Relaxed point defects in Ga10Sn2O19 (Cmc21)

Each is one defect in a periodic cell, named by the atoms that it adds and removes. Nearby atoms may have rearranged, and its site needn't be the most stable one. Unless it was free, the lattice is the bulk crystal's, which may come from another functional.

One interstitial Ga atom (Ga41O76Sn8, charge +2, atomic moments summing to 0.8 μB), loosely relaxed in r2SCAN:
125
Lattice="6.1717 0 8.0951 -6.1717 0 8.0951 3.0859 -15.9711 0" pbc="T T T"
O 0.036 -0.838 0.923
O 3.116 -13.737 1.053
Ga 1.461 -10.069 1.605
O 3.087 -11.218 1.923
O 0.072 -3.032 2.177
Ga 3.09 -12.931 2.786
Ga 3.085 -4.592 2.899
Sn 3.069 -7.824 3.153
O -1.535 -0.992 3.163
O 1.708 -0.915 3.244
O 1.514 -9.025 3.297
O 4.683 -13.16 3.611
O 1.528 -13.11 3.657
O -1.578 -5.004 3.904
O 1.604 -4.995 3.946
Sn 0.006 -3.819 3.968
Ga 0.019 -0.676 4.037
Ga -0.01 -8.912 4.288
Ga 3.087 -1.159 4.638
O 6.168 -15.261 4.766
O -0.004 -15.157 4.803
O 3.108 -15.022 4.768
O 3.082 -7.042 4.954
O -3.075 -2.482 5.083
O -0.012 -7.222 5.213
O 0.089 -2.205 5.185
O 3.089 -2.746 5.333
Ga 1.514 -14.06 5.364
Ga 4.617 -14.022 5.446
Ga 1.6 -5.955 5.687
Ga -1.621 -5.931 5.663
Ga 4.563 -5.944 5.682
O -0.034 -9.794 5.93
O 6.2 -9.767 5.905
O 6.17 -12.953 5.987
O -0.004 -12.938 6.001
O -0.013 -4.734 6.016
O 3.097 -12.885 6.115
O -3.087 -4.969 6.478
O 3.082 -5.108 6.657
Ga -3.087 -3.129 6.749
Ga 6.176 -11.41 6.904
Ga -0.012 -3.029 6.897
Ga -0.004 -11.455 6.993
O -1.567 -15.085 7.058
O 1.563 -15.086 7.055
O 4.647 -15.103 7.087
O 7.69 -15.106 7.086
Ga 3.083 -3.301 7.07
Sn -0.032 -8.204 7.174
Sn 6.2 -8.195 7.179
O -1.576 -6.977 7.331
O 1.535 -7.024 7.326
O 4.635 -7.016 7.328
O -4.595 -2.747 7.758
O -1.579 -2.75 7.762
Sn -3.084 -12.134 7.929
Sn 3.078 -12.116 7.922
O 7.666 -10.959 7.912
O -1.526 -10.906 7.911
O 1.523 -10.882 7.889
O 4.679 -10.947 7.899
O 1.493 -2.867 7.872
O 4.673 -2.869 7.871
Ga -3.099 -15.296 8.035
Ga 3.092 -15.287 8.041
Ga -0.002 -14.918 7.996
Ga 6.169 -15.091 8.181
Ga -3.085 -7.083 8.34
Ga 3.084 -7.021 8.291
O 0.01 -13.259 8.832
O 3.082 -0.792 8.938
O -0.023 -8.883 9.005
O 6.187 -8.916 8.998
O -0.04 -0.829 9.025
O 3.067 -13.72 9.142
O 6.187 -13.518 9.07
O -3.088 -0.548 9.1
O 3.092 -8.715 9.247
O -3.093 -8.743 9.28
Ga -4.631 -1.945 9.53
Ga -1.544 -1.939 9.53
Ga 4.601 -1.861 9.549
Ga 1.564 -1.861 9.551
Ga -1.482 -10.024 9.696
Ga 1.482 -9.992 9.667
Ga 4.706 -10.048 9.682
O 3.079 -11.202 10.001
O -3.095 -6.213 10.002
O 3.091 -6.185 9.972
O 3.085 -3.055 10.069
O -3.086 -3.024 10.1
O -0.073 -3.028 10.271
O 0.011 -10.955 10.473
O 6.161 -11.019 10.467
Ga 0.007 -12.788 10.628
Ga 6.168 -12.865 10.746
Ga -0.01 -15.503 10.808
Ga 3.082 -12.91 10.873
Ga 3.089 -4.569 10.998
Sn 3.101 -7.798 11.205
O 1.534 -0.998 11.263
O -1.712 -0.91 11.338
O -1.525 -8.997 11.394
O 1.525 -8.973 11.362
O 4.656 -9.003 11.365
O 1.496 -13.163 11.706
O 4.636 -13.116 11.75
O -1.605 -4.993 12.04
O 1.582 -4.997 11.999
Sn -0.006 -3.818 12.062
Ga -0.021 -0.674 12.13
Ga 3.086 -0.904 12.288
Ga 0.011 -8.866 12.359
O 3.06 -15.028 12.875
O 3.089 -7.04 13.019
O 0.012 -7.206 13.311
O -0.087 -2.204 13.278
Ga 4.651 -14.06 13.465
Ga 1.548 -14.025 13.538
Ga 1.624 -5.93 13.752
O 0.01 -4.728 14.109
O 3.067 -12.887 14.211
Ga 0.008 -3.024 14.991
O 1.577 -6.98 15.423

One interstitial Sn atom (Ga40O76Sn9, charge +4), loosely relaxed in r2SCAN:
125
Lattice="6.1717 0 8.0951 -6.1717 0 8.0951 3.0859 -15.9711 0" pbc="T T T"
O 3.207 -13.756 1.035
O 0.018 -0.83 0.969
Ga 1.459 -10.055 1.583
O 3.1 -11.251 1.912
O 0.03 -3.027 2.192
Ga 3.085 -12.973 2.759
Ga 3.071 -4.612 2.874
Sn 3.07 -7.814 3.149
O -1.578 -0.957 3.175
O 1.519 -9.018 3.269
O 1.652 -0.916 3.301
O 4.744 -13.438 3.489
O 1.562 -13.041 3.72
O -1.607 -4.986 3.891
O 1.593 -5.011 3.924
Sn -0.003 -3.84 3.973
Ga -0.054 -0.698 4.105
Ga -0.023 -8.846 4.215
Ga 3.114 -1.196 4.682
O 6.169 -15.265 4.789
O 0.01 -15.119 4.84
O 3.12 -15.022 4.793
O 3.079 -7.04 4.949
O -3.258 -2.42 5.091
O -0.033 -7.198 5.176
O 0.008 -2.227 5.196
Ga 1.54 -14.04 5.389
O 2.952 -2.756 5.373
Ga 4.608 -14.04 5.533
Ga -1.654 -5.917 5.629
Ga 1.608 -5.933 5.668
Ga 4.553 -5.932 5.67
O 6.159 -12.909 5.924
O -0.051 -9.737 5.861
O 6.199 -9.734 5.862
O -0.02 -4.74 6.004
O 3.121 -12.873 6.108
O 0.005 -13.017 6.225
O -3.106 -4.945 6.436
O 3.078 -5.105 6.661
Ga -3.126 -3.118 6.725
Ga -0.018 -11.332 6.834
Ga 6.183 -11.354 6.853
Ga -0.039 -3.057 6.905
O -1.593 -15.11 7.044
O 1.617 -15.076 7.071
O 7.682 -15.096 7.089
Sn -0.052 -8.138 7.117
Ga 3.049 -3.309 7.115
O 4.666 -15.062 7.155
Sn 6.192 -8.169 7.159
O 1.525 -6.999 7.3
O 4.633 -6.998 7.311
O -1.605 -6.947 7.304
O -4.641 -2.758 7.74
O -1.619 -2.73 7.741
Ga 0.007 -15.051 7.869
Sn -3.102 -12.132 7.938
Sn 3.097 -12.09 7.916
O -1.487 -10.988 7.918
O 1.471 -10.963 7.894
O 4.697 -10.942 7.885
O 7.666 -10.95 7.89
O 1.448 -2.885 7.904
O 4.649 -2.847 7.874
Ga -3.115 -15.325 8.041
Ga 3.115 -15.28 8.109
Ga 6.194 -15.097 8.239
Ga -3.106 -7.085 8.316
Ga 3.076 -6.987 8.255
O -0.034 -8.877 8.925
O 3.061 -0.81 8.927
O 6.192 -8.91 8.969
O 6.346 -13.549 9.143
O -0.089 -0.825 9.056
O -3.166 -0.59 9.089
O 3.098 -13.686 9.155
O -3.099 -8.761 9.242
O 3.078 -8.705 9.197
O 0.11 -13.949 9.465
Ga -4.685 -2.012 9.501
Ga -1.575 -1.974 9.517
Ga -1.511 -9.965 9.615
Ga 1.501 -9.917 9.586
Ga 1.534 -1.861 9.562
Ga 4.574 -1.863 9.571
Ga 4.71 -10.019 9.655
O 3.086 -6.172 9.941
O 3.071 -11.185 9.98
O -3.101 -6.227 9.979
O -3.121 -3.019 10.112
O 3.056 -3.038 10.08
O -0.099 -2.995 10.296
O 6.159 -11.003 10.448
O 0.001 -10.892 10.391
Sn -0.168 -15.388 10.802
Ga 6.195 -12.832 10.78
Ga 0.051 -12.584 10.827
Ga 3.12 -12.873 10.881
Ga 3.064 -4.57 10.975
Sn 3.084 -7.772 11.176
O 1.513 -0.908 11.231
O -1.521 -8.987 11.346
O 4.636 -8.98 11.32
O 1.503 -8.949 11.305
O -1.762 -0.855 11.334
O 1.522 -13.199 11.725
O 4.66 -13.049 11.799
O -1.63 -4.985 12.028
O 1.559 -5.011 11.966
Sn -0.019 -3.828 12.065
Ga -0.034 -0.67 12.125
Ga 0.006 -8.803 12.323
Ga 3.042 -0.863 12.285
O 3.054 -15.014 12.864
O 3.07 -7.043 13.001
O 0.002 -7.176 13.292
O -0.22 -2.186 13.253
Ga 4.643 -14.057 13.471
Ga 1.58 -13.998 13.584
Ga 1.614 -5.92 13.727
O -0.004 -4.708 14.086
O 3.08 -12.886 14.219
Ga -0.038 -3.016 14.966
O 1.563 -6.955 15.404

One interstitial Sn atom (Ga40O76Sn9, charge +2), loosely relaxed in r2SCAN:
125
Lattice="6.1717 0 8.0951 -6.1717 0 8.0951 3.0859 -15.9711 0" pbc="T T T"
O 0.016 -1.054 0.689
O 3.14 -13.84 1.172
Ga 1.453 -10.121 1.607
O 3.068 -11.298 1.945
O -0.008 -3.031 2.3
Ga 3.095 -13.019 2.903
Ga 3.005 -4.647 2.914
O -1.562 -0.886 3.034
O 1.623 -0.907 3.04
Sn 3.069 -7.902 3.141
O 1.506 -9.092 3.307
O 1.519 -13.004 3.784
O 4.68 -13.02 3.765
O -1.574 -5.001 3.918
O 1.517 -4.958 3.946
Ga 0.031 -0.575 3.855
Sn -0.05 -3.719 4.158
Ga 3.095 -0.862 4.187
Ga -0.028 -8.951 4.271
O 3.106 -14.943 4.667
O -0.007 -15.124 4.803
O 6.207 -15.123 4.809
O 3.062 -7.062 4.916
O -0.036 -7.286 5.207
O 3.122 -2.368 5.196
O -2.757 -2.329 5.223
O 0.113 -1.963 5.221
Ga 1.509 -14.082 5.439
Ga 4.695 -14.074 5.443
Ga -1.641 -5.981 5.611
Ga 1.571 -5.976 5.606
Ga 4.512 -5.913 5.664
O -0.073 -9.812 5.925
O 6.186 -9.737 5.947
O 0.025 -12.997 6.148
O 6.166 -12.96 6.13
O -0.041 -4.821 6.053
O 3.082 -13.06 6.319
O -3.071 -4.975 6.433
O 3.009 -4.989 6.454
Ga 3.037 -3.151 6.803
Ga -3.036 -3.149 6.792
Ga -0.027 -11.419 6.947
Ga 6.171 -11.375 6.923
Ga -0.023 -1.865 7.033
O 1.572 -15.261 7.055
O 4.655 -15.202 7.077
O -1.514 -15.095 7.152
O 7.73 -15.082 7.153
Sn -0.044 -8.232 7.182
Sn 6.147 -8.15 7.203
O -1.616 -7.026 7.318
O 1.538 -7.034 7.304
O 4.568 -6.968 7.332
O -4.583 -2.994 7.797
O -1.384 -2.985 7.789
O 1.389 -2.97 7.78
O 4.584 -3.016 7.828
O 7.669 -10.994 7.943
O 1.484 -10.901 7.904
O 4.658 -10.909 7.909
Ga 3.105 -15.09 8.033
Sn -3.113 -12.232 8.033
Sn 3.069 -12.084 8.017
O -1.523 -11.024 7.96
Ga -3.063 -15.358 8.076
Ga 0.039 -15.175 8.155
Ga 6.186 -15.15 8.175
Ga -3.126 -7.155 8.34
Ga 3.051 -7.118 8.323
Sn 0.008 -4.606 8.346
O 0.019 -0.904 8.689
O -3.055 -0.934 8.816
O 3.086 -0.914 8.821
O -0.054 -8.921 9.015
O 6.175 -8.907 9.011
O 0.214 -13.718 9.213
O 3.155 -13.705 9.244
O 6.174 -13.676 9.216
O -3.113 -8.807 9.281
O 3.058 -8.763 9.269
Ga -4.595 -1.98 9.51
Ga 4.619 -1.978 9.513
Ga -1.637 -1.91 9.587
Ga 1.655 -1.882 9.578
Ga -1.482 -10.143 9.715
Ga 1.426 -10.067 9.703
Ga 4.706 -10.061 9.694
O 3.067 -11.215 10.026
O -3.116 -6.276 10.006
O 3.025 -6.24 9.988
O -3.07 -3.121 10.1
O 3.067 -3.097 10.11
O -0.007 -3.075 10.187
O 0.003 -11.092 10.424
O 6.141 -11.062 10.441
Ga 0.031 -12.934 10.82
Ga 6.166 -12.905 10.835
Ga 3.094 -12.901 10.99
Ga 3.102 -4.632 11.005
Sn 3.051 -7.861 11.225
O -1.508 -0.982 11.232
O 1.564 -0.992 11.25
O -1.533 -9.082 11.402
O 1.478 -9.032 11.38
O 4.624 -9.041 11.376
O 1.544 -13.024 11.883
O 4.648 -13.02 11.881
O -1.618 -4.994 11.993
O 1.567 -4.95 12.011
Sn -0.044 -3.793 12.082
Ga 0.025 -0.668 12.191
Ga 3.143 -0.859 12.277
Ga -0.023 -8.872 12.392
O 3.1 -15.019 12.908
O 3.032 -7.056 13.014
O -0.033 -7.203 13.321
O 0.078 -2.215 13.312
Ga 1.534 -14.051 13.574
Ga 4.662 -14.058 13.574
Ga 1.589 -5.897 13.765
O -0.042 -4.735 14.089
O 3.094 -12.935 14.304
Ga -0.009 -3.029 15.046
O 1.544 -6.955 15.43

O in place of one Ga atom (Ga39O77Sn8, charge +1), loosely relaxed in r2SCAN:
124
Lattice="6.1717 0 8.0951 -6.1717 0 8.0951 3.0859 -15.9711 0" pbc="T T T"
O -0.026 -0.915 0.726
O 3.066 -13.765 1.11
Ga 1.46 -10.07 1.607
O 3.102 -11.251 1.96
O -0.022 -3.059 2.081
Ga 3.083 -12.995 2.83
O 1.519 -0.805 2.995
Sn 3.077 -7.819 3.141
O -1.544 -0.917 3.128
O 1.509 -9.011 3.288
O 4.658 -13.211 3.719
O 1.524 -13.105 3.71
O -1.578 -4.998 3.888
O 1.573 -5.007 3.864
Sn -0.002 -3.777 3.894
Ga 0.05 -0.629 4
Ga -0.001 -8.857 4.294
O 3.089 -1.342 4.495
O -0.006 -15.165 4.868
O 3.07 -15.018 4.889
O 3.085 -7.052 4.944
O 3.095 -2.709 4.98
O -3.073 -2.433 5.119
O 0.101 -2.197 5.144
O 0.012 -7.2 5.229
Ga 1.461 -14.066 5.44
O 3.094 -0.501 5.433
Ga 4.458 -13.852 5.539
Ga 1.61 -5.899 5.624
Ga 4.572 -5.91 5.621
Ga -1.618 -5.862 5.665
O -0.004 -12.867 6
O 6.166 -12.942 5.95
O 6.167 -9.776 5.951
O -0.003 -9.719 5.954
O 0.007 -4.724 5.979
O 3.029 -12.749 6.149
O 3.093 -4.939 6.39
O -3.085 -4.935 6.457
Ga -3.082 -3.072 6.798
Ga -0.001 -11.358 6.926
Ga 3.088 -3.152 6.864
Ga -0.008 -3.001 6.862
Ga 6.163 -11.42 6.955
O 4.653 -14.932 7.104
O 7.685 -14.929 7.109
O -1.539 -14.917 7.179
O 1.536 -14.923 7.173
Sn 0.011 -8.125 7.207
Sn 6.168 -8.149 7.183
O 4.599 -6.954 7.33
O -1.565 -6.946 7.341
O 1.586 -6.944 7.336
O -4.624 -2.873 7.78
O -1.54 -2.868 7.779
O 1.552 -2.834 7.752
O 4.624 -2.845 7.757
O 7.671 -10.997 7.95
Ga -3.097 -15.293 8.032
Ga 3.093 -15.292 8.03
Sn -3.048 -12.15 8.017
Sn 3.037 -12.147 8.019
O 4.66 -10.994 7.955
O -1.488 -10.931 7.958
O 1.486 -10.919 7.955
Ga 0 -15.062 8.23
Ga 6.168 -15.06 8.209
Ga -3.087 -7.093 8.328
Ga 3.095 -7.098 8.343
O 0.023 -0.91 8.831
O -3.085 -0.823 8.788
O 3.084 -0.782 8.888
O -0.001 -8.889 9.021
O 6.167 -8.925 8.985
O 0.01 -13.481 9.132
O 6.173 -13.504 9.126
O 3.107 -13.763 9.203
O -3.092 -8.768 9.27
O 3.089 -8.764 9.285
Ga -4.584 -1.858 9.512
Ga -1.59 -1.86 9.51
Ga 1.564 -1.871 9.519
Ga 4.606 -1.868 9.52
Ga -1.466 -10.052 9.717
Ga 4.698 -10.064 9.712
Ga 1.461 -10.046 9.721
O -3.088 -6.234 9.982
O 3.089 -6.218 9.993
O 3.058 -11.249 10.06
O -3.085 -3.05 10.062
O 3.088 -3.04 10.066
O 0.027 -3.067 10.173
O -0.002 -11.002 10.535
O 6.164 -11.011 10.492
Ga -0.003 -12.853 10.801
Ga 6.166 -12.858 10.8
Ga 3.078 -12.995 10.925
Ga -3.087 -4.579 10.948
Ga 3.089 -4.561 10.984
O -1.519 -0.825 11.101
O 1.542 -0.931 11.23
Sn 3.089 -7.801 11.257
O -1.527 -9.013 11.396
O 1.523 -9.002 11.401
O 4.655 -9.001 11.39
O 1.505 -13.216 11.816
O 4.636 -13.114 11.804
O -1.571 -5.01 11.956
O 1.585 -5 11.986
Sn 0.006 -3.78 11.986
Ga -0.05 -0.637 12.105
Ga 3.087 -0.893 12.26
Ga -0.004 -8.898 12.389
O 3.09 -15.025 12.991
O 3.093 -7.037 13.059
O -0.09 -2.21 13.247
O -0.008 -7.233 13.319
Ga 4.697 -14.066 13.538
Ga 1.701 -13.853 13.635
Ga 1.627 -5.869 13.757
O 0.001 -4.741 14.073
O 3.136 -12.752 14.243
Ga 0.014 -3.016 14.966
O 1.569 -6.965 15.425

O in place of one Ga atom (Ga39O77Sn8, charge -1), loosely relaxed in r2SCAN:
124
Lattice="6.1717 0 8.0951 -6.1717 0 8.0951 3.0859 -15.9711 0" pbc="T T T"
Ga 2.934 -15.296 0.03
O -0.033 -0.918 0.874
O 2.901 -13.755 1.173
Ga 1.526 -10.058 1.603
O 3.113 -11.223 1.949
O 0.227 -2.959 2.342
Ga 3 -12.919 2.882
Sn 3.111 -7.687 3.085
O -1.618 -0.902 3.131
O 1.599 -8.971 3.246
Ga 3.088 -4.421 3.185
O 1.6 -0.541 3.259
O 1.587 -5.472 3.742
O 1.469 -13.161 3.798
O 4.513 -12.994 3.85
O -1.383 -4.855 3.94
Sn 0.401 -3.799 4.137
Ga -0.079 -0.676 4.105
Ga 0.093 -8.958 4.276
O 2.545 -0.499 4.409
O 5.893 -15.099 4.762
O 2.427 -3.271 4.753
O -0.079 -15.239 4.999
O 2.948 -15.108 5.036
O 3.261 -7.171 4.974
O 0.092 -7.306 5.233
O -0.163 -2.168 5.238
Ga 1.413 -14.107 5.591
Ga 4.426 -14.001 5.56
Ga 1.734 -6.032 5.638
Ga 4.722 -5.992 5.604
Ga -1.468 -5.839 5.625
O 6.209 -9.822 5.903
O 0.142 -9.823 5.956
O 0.174 -4.768 6.024
O -0.074 -12.954 6.122
O 6.09 -12.998 6.1
O 2.943 -12.787 6.108
O -3.013 -4.963 6.382
O 3.254 -5.164 6.524
Ga 3.031 -3.316 6.547
Ga -3.151 -3.127 6.708
Ga 0.096 -11.424 7.008
Ga 6.189 -11.44 6.978
Ga 0.021 -2.727 7.013
Sn 6.338 -8.213 7.14
O 7.555 -15.039 7.176
Sn 0.074 -8.179 7.167
O -1.673 -14.979 7.253
O -1.464 -6.951 7.298
O 1.678 -7.046 7.333
O 4.802 -7.007 7.316
O 1.456 -14.834 7.46
O 4.339 -14.642 7.48
O 4.531 -2.702 7.475
O 1.664 -3.091 7.733
O -1.644 -2.973 7.736
O -4.72 -2.903 7.702
O 7.717 -11.011 7.939
Sn 3.181 -12.442 8.012
Sn -3.017 -12.204 8.015
O 4.672 -11.095 8.002
O -1.459 -10.971 7.956
O 1.584 -11.178 8.085
Ga 6.011 -14.986 8.26
Ga -2.971 -7.014 8.318
Ga 3.246 -7.03 8.263
O 0.128 -1.205 8.277
Ga -0.159 -15.06 8.355
Ga 2.843 -15.4 8.56
O -3.224 -0.879 8.785
O 3.034 -0.758 8.845
O 0.089 -8.996 8.947
O 6.232 -8.991 8.938
O -3.036 -8.726 9.219
O 3.19 -8.727 9.232
O -0.369 -13.544 9.332
O 6.099 -13.482 9.253
Ga 1.614 -1.971 9.379
Ga -1.634 -1.922 9.382
O 2.948 -13.728 9.503
Ga -4.594 -2.004 9.47
Ga 4.539 -1.796 9.472
Ga 1.541 -10.116 9.721
Ga 4.737 -10.089 9.705
Ga -1.439 -10.03 9.701
O 3.318 -6.182 9.939
O -2.898 -6.123 9.938
O 3.192 -3.045 10.032
O -3.033 -3.021 10.131
O 0.016 -3.005 10.128
O 3.141 -11.153 10.207
O -1.118 -0.314 10.309
O 0.013 -10.966 10.601
O 6.224 -10.986 10.562
Ga 6.125 -12.832 10.919
Ga -0.104 -12.829 10.951
Ga 3.321 -4.555 10.986
Ga 3.024 -12.802 11.128
O 1.523 -0.902 11.063
Sn 3.185 -7.801 11.166
O 1.585 -8.961 11.34
O -1.479 -8.915 11.312
O 4.742 -8.997 11.373
Ga -0.131 -0.58 11.832
O 4.605 -13.092 11.94
O 1.72 -5.035 11.856
Sn 0.138 -3.825 11.911
O 1.435 -13.042 11.955
O -1.464 -5.033 11.977
Ga 2.976 -0.892 12.225
Ga 0.039 -8.959 12.312
O 2.978 -15.117 12.952
O 3.232 -7.012 12.961
O -0.315 -2.177 12.989
O 2.682 -2.431 13.169
O 0.141 -7.266 13.269
Ga 1.484 -14.068 13.614
Ga 4.582 -14.126 13.613
Ga 1.742 -5.922 13.661
O 0.143 -4.703 13.969
O 3.026 -12.924 14.287
Ga -0.039 -2.926 14.769
O 1.702 -6.989 15.362

O in place of one Ga atom (Ga39O77Sn8, charge -3), loosely relaxed in r2SCAN:
124
Lattice="6.1717 0 8.0951 -6.1717 0 8.0951 3.0859 -15.9711 0" pbc="T T T"
O 0.032 -0.997 0.723
O 3.124 -13.901 1.153
Ga 1.478 -10.058 1.62
O 3.061 -11.447 1.96
O 0.024 -3.032 2.163
Ga 3.091 -13.095 2.875
Sn 3.069 -7.826 2.952
O -1.508 -0.87 3.072
O 1.596 -0.914 3.12
O 1.492 -9.037 3.338
O 4.656 -13.095 3.773
O 1.546 -13.027 3.797
O -1.545 -5.006 3.825
O 1.631 -4.939 3.905
Sn 0.03 -3.806 3.963
Ga 0.031 -0.674 4.04
Ga 3.13 -0.873 4.177
Ga -0.002 -8.802 4.316
O -0.001 -15 4.786
O 3.093 -15.017 4.811
O 6.194 -15.134 4.853
O 3.095 -7.098 4.854
O 0.028 -7.13 5.139
O 0.143 -2.182 5.187
O 3.334 -2.309 5.251
O -2.776 -1.982 5.388
Ga 4.682 -14.066 5.479
Ga 1.519 -14.008 5.484
Ga 1.636 -5.988 5.57
Ga 4.538 -5.981 5.588
Ga -1.638 -5.841 5.686
O 6.06 -9.74 5.946
O 0.025 -4.678 5.945
O -0.119 -9.624 6.004
O 0.003 -12.851 6.099
O 6.176 -12.922 6.094
O -3.096 -4.703 6.101
O 3.096 -12.907 6.195
O 3.083 -5.001 6.406
Ga 3.111 -3.175 6.804
Ga -3.053 -3.008 6.815
Ga -0.048 -11.274 6.926
Ga 6.151 -11.345 6.921
Ga 0.018 -3.028 6.898
O -1.498 -15.043 7.144
O 7.717 -15.057 7.158
O 1.551 -15.012 7.159
O 4.659 -15.038 7.173
Sn 6.269 -8.123 7.227
Sn -0.193 -7.992 7.268
O 1.567 -7.031 7.287
O 4.598 -7.024 7.303
O -1.546 -6.664 7.344
O 4.638 -2.997 7.849
O -4.597 -2.942 7.823
O 1.577 -2.928 7.807
O 1.49 -10.946 7.924
O -1.508 -2.953 7.852
Ga -3.058 -15.358 8.04
Sn 3.047 -12.169 8.004
O -1.53 -11.044 7.984
O 4.651 -11.014 7.971
O 7.639 -11.027 7.961
Ga 3.1 -15.293 8.083
Sn -3.122 -12.228 8.071
Ga 0.02 -15.14 8.214
Ga 6.196 -15.146 8.227
Ga 3.074 -7.15 8.282
O -3.056 -0.872 8.879
O 0.03 -0.925 8.878
O 3.115 -0.884 8.874
O -0.042 -8.934 8.995
O 6.109 -8.927 9.025
O 3.116 -13.759 9.246
O 0.08 -13.673 9.258
O 6.228 -13.702 9.299
O 3.054 -8.783 9.281
O -3.095 -9.04 9.395
Ga -4.563 -1.942 9.536
Ga -1.538 -1.932 9.533
Ga 1.599 -1.925 9.523
Ga 4.631 -1.94 9.524
Ga -1.539 -10.095 9.734
Ga 4.708 -10.077 9.716
Ga 1.409 -10.043 9.685
O -3.127 -6.25 9.928
O 3.075 -6.264 9.946
O 3.047 -11.232 10.037
O 3.103 -3.053 10.172
O -3.055 -3.038 10.187
O 0.028 -3.024 10.254
O -0.021 -11.057 10.448
O 6.167 -11.06 10.454
Ga -3.078 -4.709 10.849
Ga 0.003 -12.878 10.852
Ga 6.179 -12.878 10.881
Ga 3.076 -12.917 10.954
Ga 3.087 -4.649 10.963
Sn 3.068 -7.85 11.236
O -1.507 -0.909 11.213
O 1.599 -0.903 11.206
O -1.526 -9.03 11.422
O 1.488 -9.03 11.399
O 4.631 -9.046 11.423
O 1.538 -13.038 11.876
O 4.618 -12.986 11.875
O 1.53 -4.993 11.913
O -1.589 -4.999 11.964
Sn -0.048 -3.785 12.061
Ga 0.047 -0.665 12.141
Ga 3.135 -0.74 12.234
Ga -0.038 -8.843 12.407
O 3.108 -15.021 12.93
O 3.078 -6.965 12.966
O 0.002 -7.183 13.301
O 0.156 -2.184 13.3
Ga 1.526 -14.058 13.574
Ga 4.659 -13.996 13.582
Ga 1.634 -5.837 13.72
O -0.048 -4.69 14.045
O 3.078 -12.92 14.324
Ga 0.014 -3.032 15.016
O 2.068 -7.936 15.285
O 1.45 -6.53 15.495

O in place of one Ga atom (Ga39O77Sn8, charge +2, atomic moments summing to 0.8 μB), loosely relaxed in r2SCAN:
124
Lattice="6.1717 0 8.0951 -6.1717 0 8.0951 3.0859 -15.9711 0" pbc="T T T"
O 0.022 -0.845 0.855
O 3.092 -13.736 1.112
Ga 1.46 -10.055 1.622
O 3.103 -11.238 1.971
O 0.02 -3.056 2.054
Ga 3.091 -12.968 2.839
O 1.459 -0.688 2.902
Sn 3.081 -7.817 3.149
O -1.534 -0.961 3.151
O 1.51 -8.997 3.298
O 4.663 -13.208 3.735
O 1.522 -13.131 3.702
O -1.587 -4.998 3.88
O 1.574 -5.014 3.865
Sn -0.007 -3.805 3.857
Ga 0.011 -0.635 4.063
Ga -0.007 -8.859 4.294
O 3.092 -1.365 4.523
O -0.001 -15.175 4.869
O 3.079 -15.017 4.897
O 3.097 -2.714 4.926
O 3.078 -7.042 4.952
O -3.049 -2.471 5.072
O 0.153 -2.22 5.102
O 0 -7.195 5.231
Ga 1.463 -14.054 5.445
O 3.102 -0.557 5.528
Ga 4.465 -13.846 5.555
Ga 1.606 -5.904 5.634
Ga 4.558 -5.923 5.64
Ga -1.618 -5.899 5.657
O 6.17 -12.965 5.99
O -0.001 -12.871 6.009
O 6.158 -9.791 5.956
O -0.002 -9.713 5.956
O 0.003 -4.733 5.966
O 3.027 -12.761 6.166
O -3.093 -4.964 6.449
O 3.086 -4.92 6.409
Ga -3.083 -3.119 6.739
Ga 3.089 -3.124 6.841
Ga 0.009 -3.034 6.824
Ga 0 -11.353 6.93
Ga 6.168 -11.428 6.976
O 4.644 -14.954 7.12
O 7.7 -14.956 7.118
O -1.529 -14.959 7.168
O 1.536 -14.963 7.164
Sn 6.155 -8.17 7.188
Sn 0.008 -8.129 7.217
O -1.572 -6.957 7.344
O 4.594 -6.957 7.334
O 1.576 -6.934 7.341
O -4.633 -2.857 7.714
O -1.535 -2.865 7.72
O 1.547 -2.732 7.716
O 4.631 -2.739 7.719
Sn -3.057 -12.121 8.02
Sn 3.044 -12.123 8.027
O 4.664 -10.978 7.961
O 7.673 -10.968 7.952
O -1.483 -10.926 7.964
O 1.481 -10.916 7.961
Ga -3.085 -15.261 8.051
Ga 3.087 -15.262 8.057
Ga 0.004 -15.077 8.227
Ga 6.172 -15.035 8.206
Ga -3.095 -7.115 8.324
Ga 3.086 -7.101 8.343
O -3.078 -0.853 8.783
O 3.09 -0.738 8.949
O -0.002 -8.884 9.031
O 6.16 -8.917 9.002
O -0.011 -0.849 8.95
O 0.028 -13.509 9.148
O 6.189 -13.452 9.089
O 3.101 -13.738 9.213
O -3.096 -8.772 9.28
O 3.083 -8.763 9.283
Ga -4.57 -1.92 9.426
Ga -1.588 -1.923 9.428
Ga 1.576 -1.855 9.522
Ga 4.607 -1.855 9.522
Ga 4.7 -10.056 9.721
Ga -1.467 -10.041 9.726
Ga 1.454 -10.039 9.728
O -3.1 -6.237 9.975
O 3.081 -6.218 9.991
O 3.088 -3.053 10.026
O 3.057 -11.235 10.07
O -0.014 -3.062 10.146
O -3.084 -3.034 10.091
O -0.006 -11.004 10.539
O 6.167 -10.997 10.515
Ga -0.001 -12.852 10.808
Ga 6.169 -12.848 10.787
Ga 3.074 -12.963 10.94
Ga -3.093 -4.598 10.948
Ga 3.081 -4.563 10.973
O -1.454 -0.712 11.012
Sn 3.078 -7.81 11.245
O 1.543 -0.972 11.254
O -1.529 -9.008 11.405
O 1.518 -9.008 11.407
O 4.649 -8.997 11.394
O 1.505 -13.207 11.836
O 4.644 -13.133 11.797
Sn -0.008 -3.823 11.943
O -1.585 -5.031 11.955
O 1.581 -5.002 11.98
Ga -0.002 -0.649 12.167
Ga 3.092 -0.896 12.271
Ga -0.005 -8.911 12.397
O 3.092 -15.028 12.998
O 3.086 -7.041 13.045
O -0.131 -2.244 13.199
O -0.011 -7.239 13.324
Ga 4.706 -14.057 13.542
Ga 1.704 -13.851 13.649
Ga 1.614 -5.918 13.754
O -0.011 -4.762 14.066
O 3.141 -12.762 14.259
Ga -0.008 -3.062 14.922
O 1.561 -6.986 15.424
